Relaxed crystal structures

NaGe2N3 (Cmc21), relaxed in r2SCAN:
{"group": "Cmc2_1", "cell": {"a": 9.888, "b": 5.788, "c": 5.132}, "sites": [["Na", "4a", 0, 0.1627, 0], ["Ge", "8b", 0.168, 0.3432, 0.4672], ["N", "4a", 0, 0.2415, 0.5378], ["N", "8b", 0.2085, 0.3675, 0.1115]]}

Li2CdGeO4 (Pmn21), relaxed in r2SCAN:
{"group": "Pmn2_1", "cell": {"a": 6.659, "b": 5.446, "c": 5.139}, "sites": [["Li", "4b", 0.2498, 0.1698, 0], ["Cd", "2a", 0, 0.6827, 0.0031], ["Ge", "2a", 0, 0.3151, 0.4931], ["O", "2a", 0, 0.2961, 0.15], ["O", "2a", 0, 0.6326, 0.573], ["O", "4b", 0.2128, 0.1656, 0.6221]]}

BaGe2P2 (P42mc), relaxed in r2SCAN:
{"group": "P4_2mc", "cell": {"a": 7.661, "c": 8.543}, "sites": [["Ba", "2a", 0, 0, 0], ["Ba", "2c", 0, 0.5, 0.0291], ["Ge", "4e", 0.1667, 0.5, 0.6178], ["Ge", "4e", 0.332, 0.5, 0.3693], ["P", "8f", 0.2348, 0.2501, 0.7591]]}

NaGe3P3 (Pmc21), relaxed in r2SCAN:
{"group": "Pmc2_1", "cell": {"a": 3.63, "b": 8.398, "c": 10.441}, "sites": [["Na", "2a", 0, 0.1358, 0], ["Ge", "2a", 0, 0.204, 0.2852], ["Ge", "2a", 0, 0.5027, 0.8508], ["Ge", "2b", 0.5, 0.3157, 0.5856], ["P", "2a", 0, 0.2718, 0.7215], ["P", "2b", 0.5, 0.1274, 0.4225], ["P", "2b", 0.5, 0.4347, 0.9877]]}

KGe3As3 (Pnma), relaxed in r2SCAN:
{"group": "Pnma", "cell": {"a": 10.073, "b": 3.82, "c": 19.553}, "sites": [["K", "4c", 0.2716, 0.25, 0.0551], ["Ge", "4c", -0.0323, 0.25, 0.6309], ["Ge", "4c", 0.3614, 0.25, 0.3418], ["Ge", "4c", 0.3685, 0.25, 0.7484], ["As", "4c", -0.01, 0.25, 0.8621], ["As", "4c", 0.1687, 0.25, 0.4161], ["As", "4c", 0.2824, 0.25, 0.2249]]}
